Relaxed surfaces of La2Sr29O32 (C2/m)

Miller indices refer to the conventional cell with roughly a = 14.6 Å, b = 14.6 Å, c = 10.9 Å, beta = 109.5°. A slab's termination, or an adsorbate's site, needn't be the most stable one. Unless it was free, the lattice is the bulk crystal's, which may come from another functional.

A (001) slab (2 La, 32 O and 29 Sr atoms), relaxed in r2SCAN with the first 32 atoms held:
63
Lattice="10.3289 0 0 -0.0002 10.3289 0 0 0 23.4516" pbc="T T F"
Sr 0.01 0.01 10.393
O 10.327 7.726 10.439
O 7.726 10.327 10.439
Sr 5.154 0.008 10.475
Sr 2.571 2.571 10.533
O 5.183 2.582 10.487
Sr 7.755 2.572 10.45
O 10.308 2.601 10.463
Sr 0.008 5.154 10.475
O 2.582 5.183 10.487
Sr 5.154 5.154 10.456
O 7.744 5.165 10.463
O 5.164 7.744 10.463
Sr 2.572 7.755 10.45
Sr 7.755 7.755 10.469
O 2.601 10.308 10.463
O 10.327 10.327 12.799
Sr 5.17 2.583 13.041
O 7.751 2.576 13.049
Sr 2.583 5.17 13.041
Sr 7.745 5.161 13.026
Sr 5.161 7.745 13.026
O 2.576 7.751 13.049
O 7.751 7.751 13.036
O 5.163 -0.001 13.105
Sr 7.834 0.001 13.058
Sr 10.322 2.489 13.075
O 2.576 2.576 13.101
O -0.001 5.163 13.105
O 5.164 5.164 13.065
Sr 0.001 7.834 13.058
Sr 2.489 10.322 13.075
O 0.004 0.004 7.905
Sr 2.588 0.003 7.917
Sr 0.003 2.588 7.917
Sr 5.159 2.58 7.941
Sr 2.58 5.159 7.941
Sr 7.747 5.165 7.933
Sr 5.165 7.747 7.933
Sr 10.326 7.739 7.91
Sr 7.738 10.326 7.91
O 5.158 0.004 7.986
O 2.584 2.584 8.028
O 7.742 2.585 7.973
O 0.004 5.158 7.986
O 5.158 5.158 7.989
O 2.584 7.742 7.973
O 7.742 7.742 7.973
O 5.171 2.526 15.546
O 10.324 2.882 15.498
O 2.526 5.171 15.546
O 7.8 5.167 15.534
O 10.327 7.447 15.483
O 5.166 7.8 15.534
O 2.881 10.324 15.498
O 7.447 10.328 15.483
Sr 2.483 2.483 15.607
Sr 7.841 2.482 15.591
Sr 5.167 5.167 15.578
La 10.325 5.165 15.563
Sr 2.482 7.841 15.591
Sr 7.845 7.845 15.578
La 5.164 10.325 15.563

A (001) slab (2 La, 32 O and 29 Sr atoms), relaxed in r2SCAN with the first 31 atoms held:
63
Lattice="10.3289 0 0 -0.0002 10.3289 0 0 0 23.6878" pbc="T T F"
O 10.327 10.327 10.226
O 5.163 -0.001 10.533
Sr 7.834 0.001 10.485
Sr 10.322 2.489 10.503
O 2.576 2.576 10.528
Sr 5.17 2.583 10.468
O 7.751 2.576 10.476
O -0.001 5.163 10.533
Sr 2.583 5.17 10.468
O 5.164 5.164 10.492
Sr 7.745 5.161 10.453
Sr 5.161 7.745 10.453
Sr 0.001 7.834 10.485
O 2.576 7.751 10.476
O 7.751 7.751 10.463
Sr 2.489 10.322 10.503
La 5.164 0 13.047
O 7.498 0.004 13.037
Sr 7.816 2.513 13.047
La 0 5.164 13.047
Sr 5.164 5.164 13.047
O 7.793 5.16 13.038
O 0.004 7.498 13.037
Sr 2.513 7.816 13.047
O 5.16 7.793 13.038
Sr 7.817 7.818 13.035
Sr 2.511 2.511 13.059
O 5.169 2.536 13.056
O 10.325 2.831 13.057
O 2.536 5.169 13.056
O 2.831 10.325 13.057
Sr 0.001 0.001 7.844
Sr 7.755 2.573 7.938
Sr 5.162 5.162 7.926
Sr 2.572 7.755 7.938
Sr 7.754 7.754 7.933
O 2.605 0.002 7.992
Sr 5.161 0.001 7.959
O 7.721 0.002 7.978
O 0.002 2.605 7.992
Sr 2.572 2.572 7.964
O 5.16 2.586 8.004
Sr 0.001 5.161 7.959
O 2.586 5.16 8.004
O 7.74 5.161 7.991
O 0.001 7.721 7.978
O 5.161 7.74 7.991
O 5.169 -0.001 15.467
O 2.585 2.585 15.531
O 7.747 2.585 15.518
O -0.001 5.169 15.467
O 5.167 5.167 15.517
O 2.585 7.747 15.518
O 7.746 7.746 15.505
Sr 2.483 0 15.568
Sr 7.849 0.001 15.556
Sr 0 2.483 15.568
Sr 5.167 2.581 15.595
Sr 2.581 5.167 15.595
Sr 7.749 5.166 15.586
Sr 5.166 7.749 15.586
Sr 0 7.849 15.556
O 0 0 15.863

A (110) slab (4 La, 64 O and 58 Sr atoms), relaxed in r2SCAN with the first 71 atoms held:
126
Lattice="10.3289 0 0 -2.5802 10.6318 0 0 0 35.0703" pbc="T T F"
Sr 0.003 9.382 12.211
O 2.584 9.407 12.211
Sr 5.165 9.37 12.198
O 7.748 9.446 12.219
O 7.793 1.246 12.825
La 0 1.253 12.831
O 2.536 1.261 12.838
Sr 5.165 1.253 12.831
O 0.001 3.692 13.443
O 5.165 3.732 13.452
Sr 2.584 3.769 13.464
Sr 7.746 3.756 13.452
Sr -0.008 6.242 14.09
O 7.747 6.237 14.059
O 2.585 6.256 14.083
Sr 5.175 6.26 14.095
Sr 2.581 8.743 14.705
O -0.004 8.763 14.717
O 5.171 8.751 14.713
Sr 7.75 8.752 14.8
O 0.004 0.677 15.092
Sr 2.513 0.61 15.403
O 5.16 0.607 15.379
Sr 7.818 0.598 15.402
Sr 0.007 3.073 16.044
O 2.578 3.119 15.966
Sr 5.159 3.129 15.961
O 7.753 3.069 15.954
O 0.021 5.634 16.57
Sr 2.574 5.639 16.601
O 5.146 5.606 16.582
Sr 7.758 5.559 16.582
O 7.747 7.896 17.155
Sr 5.254 8.146 17.221
Sr -0.091 8.165 17.217
O 2.582 8.193 17.23
O 2.831 0.011 17.84
La 5.164 0 17.841
O 4.917 10.621 17.843
O 5.166 2.439 18.452
Sr 2.494 2.486 18.462
Sr 7.84 2.467 18.466
O 0.002 2.736 18.528
O 2.603 5.026 19.101
Sr 5.175 4.993 19.082
O 7.728 4.998 19.113
Sr -0.01 5.073 19.101
Sr 7.742 7.559 19.639
Sr 2.59 7.503 19.722
O 5.171 7.513 19.716
O -0.004 7.563 19.729
Sr -0.069 10.034 20.28
O 2.589 10.025 20.304
Sr 5.236 10.022 20.279
O 7.745 9.954 20.59
Sr -0.001 1.88 20.883
O 2.578 1.881 20.969
Sr 5.168 1.889 20.978
O 7.753 1.868 20.966
O 0.002 4.394 21.624
Sr 2.574 4.372 21.588
O 5.164 4.376 21.6
Sr 7.757 4.39 21.592
Sr 0.003 6.876 22.231
O 2.584 6.9 22.231
Sr 5.164 6.863 22.218
O 7.748 6.94 22.239
O 5.212 9.371 22.845
O -0.044 9.386 22.858
Sr 2.584 9.378 22.851
La 7.749 9.378 22.851
La 5.167 2.852 7.785
O 2.984 2.828 7.997
O 7.352 2.823 7.998
Sr 2.397 5.084 8.448
O 5.169 5.039 8.509
Sr 7.935 5.083 8.453
O 0.002 5.307 8.697
Sr 5.169 7.499 9.107
Sr -0.001 7.614 9.138
O 2.608 7.55 9.197
O 7.727 7.557 9.201
Sr 2.6 9.957 9.747
Sr 7.732 9.987 9.678
O 5.166 9.92 9.822
O 0.006 9.988 9.85
Sr 2.524 1.845 10.119
Sr 7.805 1.836 10.114
O 5.173 1.882 10.149
O -0.008 1.749 10.552
Sr -0.001 4.34 10.883
Sr 5.168 4.378 10.941
O 2.571 4.397 10.979
O 7.761 4.394 10.974
O 0.001 6.91 11.647
Sr 2.567 6.851 11.567
O 5.166 6.865 11.596
Sr 7.764 6.87 11.575
Sr 2.597 1.278 23.429
Sr 7.733 1.28 23.427
O -0.001 1.173 23.514
O 5.167 1.254 23.515
O 2.579 3.725 24.117
O 7.751 3.736 24.117
Sr 0.003 3.754 24.068
Sr 5.162 3.77 24.076
O -0.002 6.276 24.934
Sr 2.582 6.295 24.885
O 5.169 6.281 24.937
Sr 7.749 6.278 24.914
O 2.584 8.849 25.236
O 7.748 8.854 25.187
Sr 0.039 8.828 25.329
Sr 5.129 8.826 25.322
O 2.578 0.585 25.864
Sr 5.166 0.624 25.935
O 7.751 0.587 25.86
Sr 0 0.621 25.966
Sr 2.586 3.02 26.537
Sr 7.744 3.021 26.543
O 0 3.073 26.496
O 5.165 3.085 26.501
O 2.582 5.331 27.13
O 7.749 5.332 27.141
Sr 0.009 5.339 27.233
Sr 5.157 5.346 27.239

A (11-1) slab (4 La, 64 O and 58 Sr atoms), relaxed in r2SCAN with the first 67 atoms held:
126
Lattice="10.3289 0 0 -2.5804 12.9004 0 0 0 33.1896" pbc="T T F"
La 0 3.102 12.466
O 2.536 3.112 12.464
Sr 5.164 3.102 12.466
O 7.793 3.092 12.468
O 2.578 6.712 12.991
Sr 5.159 6.714 12.98
O 7.753 6.671 13.022
Sr 0.007 6.743 13.076
Sr -0.01 10.377 13.447
O 2.603 10.348 13.485
Sr 5.175 10.312 13.498
O 7.728 10.339 13.514
Sr 2.583 1.044 14.019
Sr 7.745 1.026 14.021
O -0.001 1.091 13.974
O 5.164 1.059 14
O 0.004 4.495 14.337
Sr 2.513 4.695 14.586
O 5.16 4.674 14.572
Sr 7.817 4.686 14.594
O 0.002 8.46 14.902
O 5.166 8.215 15.085
Sr 7.839 8.243 15.072
Sr 2.494 8.252 15.055
Sr 7.757 11.883 15.547
O 0.002 11.91 15.564
Sr 2.573 11.868 15.559
O 5.164 11.879 15.563
O 2.576 2.6 16.078
Sr 5.161 2.578 16.087
O 7.751 2.59 16.085
Sr 0.001 2.657 16.139
O 2.831 6.21 16.586
La 5.164 6.204 16.595
O 7.497 6.198 16.604
Sr -0.002 9.751 17.05
O 2.578 9.818 17.104
Sr 5.168 9.83 17.103
O 7.753 9.808 17.112
O -0.002 0.498 17.626
Sr 2.572 0.525 17.642
O 5.164 0.529 17.626
Sr 7.755 0.54 17.631
Sr 2.489 4.166 18.118
O 5.162 4.193 18.104
Sr 7.834 4.156 18.135
O -0.002 3.948 18.288
Sr 2.511 7.722 18.595
O 5.169 7.734 18.617
Sr 7.816 7.714 18.604
O -0.004 7.913 18.852
O 0.001 11.318 19.215
O 5.164 11.349 19.189
Sr 2.584 11.382 19.169
Sr 7.745 11.364 19.17
Sr 0.009 2.031 19.742
O 2.601 2.069 19.676
Sr 5.154 2.096 19.692
O 7.726 2.06 19.705
Sr -0.007 5.665 20.113
O 2.576 5.737 20.167
Sr 5.17 5.694 20.209
O 7.751 5.696 20.198
La 0 9.306 20.724
O 2.536 9.316 20.722
Sr 5.164 9.306 20.724
O 7.792 9.296 20.726
O -0.003 9.104 8.048
Sr 2.579 9.122 7.985
O 5.167 9.119 8.044
Sr 7.749 9.124 7.995
Sr -0.001 7.141 9.448
Sr 5.165 7.143 9.414
O 2.58 7.211 9.474
O 7.748 7.212 9.487
Sr 0.006 10.671 9.846
O 2.58 10.609 9.871
O 7.748 10.612 9.886
Sr 5.157 10.665 9.862
Sr 7.685 1.546 10.523
Sr 2.649 1.56 10.513
O 5.168 1.542 10.611
O -0.009 1.588 10.655
Sr 2.6 5.283 11.013
O 5.164 5.252 11.04
Sr 7.728 5.275 11.023
O 0 5.204 11.092
O -0.004 8.756 11.396
O 5.169 8.758 11.42
Sr 2.575 8.77 11.509
Sr 7.754 8.757 11.518
Sr 7.743 12.345 11.802
Sr 2.587 12.352 11.842
O 5.168 12.432 11.781
O -0.002 12.457 11.753
O 5.155 0.021 21.187
O 7.752 12.872 21.216
Sr 7.736 0.042 21.272
Sr 2.584 0.126 21.364
O -0.025 3.682 21.714
Sr 2.573 3.652 21.704
O 5.187 3.683 21.692
Sr 7.754 3.574 21.754
O 0.003 7.223 22.067
O 5.172 7.201 22.097
Sr 7.735 7.146 22.193
Sr 2.603 7.172 22.19
O -0.004 10.864 22.416
Sr 2.433 10.993 22.788
O 5.143 10.983 22.764
Sr 7.886 10.977 22.801
O 2.58 1.852 23.291
Sr 0.08 1.576 23.53
Sr 5.085 1.591 23.509
O 7.749 1.556 23.501
Sr 0.013 5.238 23.699
O 2.59 5.212 23.679
Sr 5.161 5.238 23.726
O 7.75 5.17 23.675
O 2.966 12.391 24.552
O 7.337 12.379 24.563
La 5.151 12.248 24.739
Sr 2.584 3.308 25.225
O -0.011 3.377 25.152
O 5.195 3.369 25.154
Sr 7.757 3.347 25.254
